Relaxed structures from a DFT study of an adatom of Ni on free-standing monolayer 1T-PtS2

They can include metastable forms and reference structures, such as a clean host or a free molecule. Learned potentials proposed many of the starting structures, and made any amorphous part.

A slab (NiPt25S50, charge -1, net moment 1 μB), relaxed in rev-vdW-DF2:
76
Lattice="17.756 0 0 -8.878 15.3771 0 0 0 18" pbc="T T F"
S 1.815 1.047 7.532
S 15.857 1.372 7.597
S 9.116 13.046 7.596
S 5.385 13.361 7.601
S 5.285 1.001 7.716
S 8.85 1.032 7.723
S 12.374 1.1 7.687
S 3.509 4.076 7.716
S 7.072 4.083 7.736
S 5.319 7.149 7.723
S 3.57 10.24 7.676
S 7.139 10.166 7.687
S 1.775 13.349 7.676
S -0.055 4.146 7.807
S 10.624 4.122 7.76
S 14.175 4.176 7.796
S 8.881 7.14 7.76
S -1.783 7.194 7.831
S 1.757 7.171 7.753
S 12.426 7.174 7.812
S -3.539 10.236 7.831
S 10.704 10.188 7.796
S 0 10.251 7.751
S -5.315 13.256 7.807
S -1.789 13.313 7.752
Pt 8.682 15.264 7.969
Pt 14.218 0.093 8.836
Pt 7.19 12.267 8.836
Pt 10.653 0.013 8.942
Pt 5.338 9.219 8.942
Pt 3.596 12.328 8.872
Pt 1.707 3.039 8.969
Pt 5.28 3.049 8.964
Pt 8.847 3.069 8.985
Pt 12.402 3.102 8.999
Pt 3.534 6.13 8.972
Pt 7.081 6.127 8.985
Pt 10.641 6.143 9.036
Pt 1.801 9.241 8.968
Pt 8.888 9.19 8.999
Pt 0.026 12.316 8.967
Pt -5.392 15.335 8.969
Pt -1.802 15.373 8.972
Pt -1.814 3.172 9.088
Pt -3.556 6.184 9.083
Pt 0.003 6.176 9.056
Pt -5.301 9.205 9.083
Pt -1.748 9.242 9.059
Pt -7.038 12.22 9.088
Pt -3.528 12.292 9.056
S 7.324 14.48 9.772
S 5.368 11.323 10.112
S 3.612 14.364 10.112
S 3.479 2.009 10.182
S 7.062 2.038 10.214
S 10.63 2.041 10.22
S 14.165 2.047 10.221
S 1.787 5.104 10.242
S 5.296 5.096 10.214
S 3.567 8.207 10.204
S 7.083 8.186 10.22
S 8.856 11.244 10.221
S 1.845 11.317 10.17
S -3.564 14.373 10.242
S 0.013 14.363 10.204
S 8.844 5.106 10.25
S 12.412 5.127 10.296
S -3.513 8.223 10.342
S 0.056 8.242 10.279
S 10.647 8.185 10.296
S -1.712 11.304 10.279
S -1.772 5.216 10.366
S -5.247 11.235 10.366
Ni 0.306 0.177 10.45
S -0.041 2.295 10.468
S -6.911 14.194 10.467
